Trigonal LuHfSbO6 from first principles

This crystal was modelled from LaHfSbO6 (P312; itself a constructed crystal) by replacing La by Lu.

How was it computed?
We optimised the atoms and lattice with plane-wave r2SCAN in our DFT code, keeping the symmetry. We then ran the hybrid HSE06 (VASP) and the hybrid DD-r2SCANH+SOC (our DFT code) on the result. For comparison we relaxed it with PBEsol (our DFT code).

Computing times, on virtual CPUs of a shared AMD EPYC server
Method | k-points | One run
r2SCAN (our DFT code) | 6×6×6 | 56 s on 1 CPU
PBEsol (our DFT code) | 6×6×6 | 26 s on 1 CPU
r2SCAN+D3(BJ)-ATM (our DFT code) | 6×6×6 | 31 s on 1 CPU
TASK (VASP) | 6×6×6 | not given
HSE06 (VASP) | 3×3×3 | not given
DD-r2SCANH+SOC (our DFT code) | 3×3×3 | 4.6 min on 2 CPUs
HSE06+BSE (VASP) | 5×5×5 | not given
One run is the wall time to compute the 9-atom cell from scratch, at fixed geometry with those k-points, plus any analysis of its bands, orbitals and charges, which differs between methods. One run of DD-r2SCANH+SOC (our DFT code) leaves out the run for its permittivity. The time of a method with +BSE in its name includes its semilocal bands and screening, but not the run whose gap it borrows.

DD-r2SCANH is a dielectric-dependent global hybrid on r2SCAN, whose share of exact exchange is 1/ε∞. By the cell's electronic permittivity in r2SCAN, 1/ε∞ is 25.5%.

Where are the atoms?
The crystal is trigonal (P312). Its primitive cell in extended XYZ format, in Å:
9
Lattice="5.3151 0 0 -2.6575 4.603 0 0 0 4.7273" pbc="T T T"
O 1.867 0.061 1.28
O 4.329 1.587 1.28
O 1.777 2.956 1.28
O 3.539 2.956 3.448
O 3.448 0.061 3.448
O 0.986 1.587 3.448
Sb 2.658 1.534 2.364
Lu 0 0 0
Hf 0 3.069 2.364

Lu has 6 O at 2.26 Å; Hf has 6 O at 2.08 Å; Sb has 6 O at 1.99 Å.

What does the calculation predict?
Property | Method and value
Band gap (eV) | r2SCAN gives 3.88, HSE06 gives 4.97, PBEsol gives 3.09, DD-r2SCANH+SOC gives 6.20
Formation energy (eV/atom) | r2SCAN gives −2.920, PBEsol gives −2.715
Volume per atom (Å³) | r2SCAN gives 12.85, PBEsol gives 12.81
Mean static permittivity | r2SCAN gives 15.2, PBEsol gives 16.7
Bulk modulus (GPa) | PBEsol gives 157
Harmonic-mean electron mass (m_e) | r2SCAN gives 0.441, PBEsol gives 0.412
Mean electronic permittivity | r2SCAN gives 3.92, PBEsol gives 4.31

In r2SCAN the gap is nearly direct; the valence edge is mainly O p. TASK in the program VASP disagrees on the harmonic-mean electron mass, giving 0.559 m_e. Excitons were added by the Bethe-Salpeter equation (HSE06+BSE, in VASP), on PBEsol bands moved rigidly to the gap of HSE06. The equation's k-mesh and limited bands can put its refractive index 5% off, or 10% near the absorption edge. HSE06's gap is often 1 to 3 eV too narrow in a wide-gap crystal, and about 1 eV in a thin film, which puts the excitons too low by as much, and an index up to 15% too high. In HSE06+BSE, the mean refractive index at 589 nm is 2.09.

What is known of its stability?
At 0 K, r2SCAN finds no imaginary vibration at the zone centre.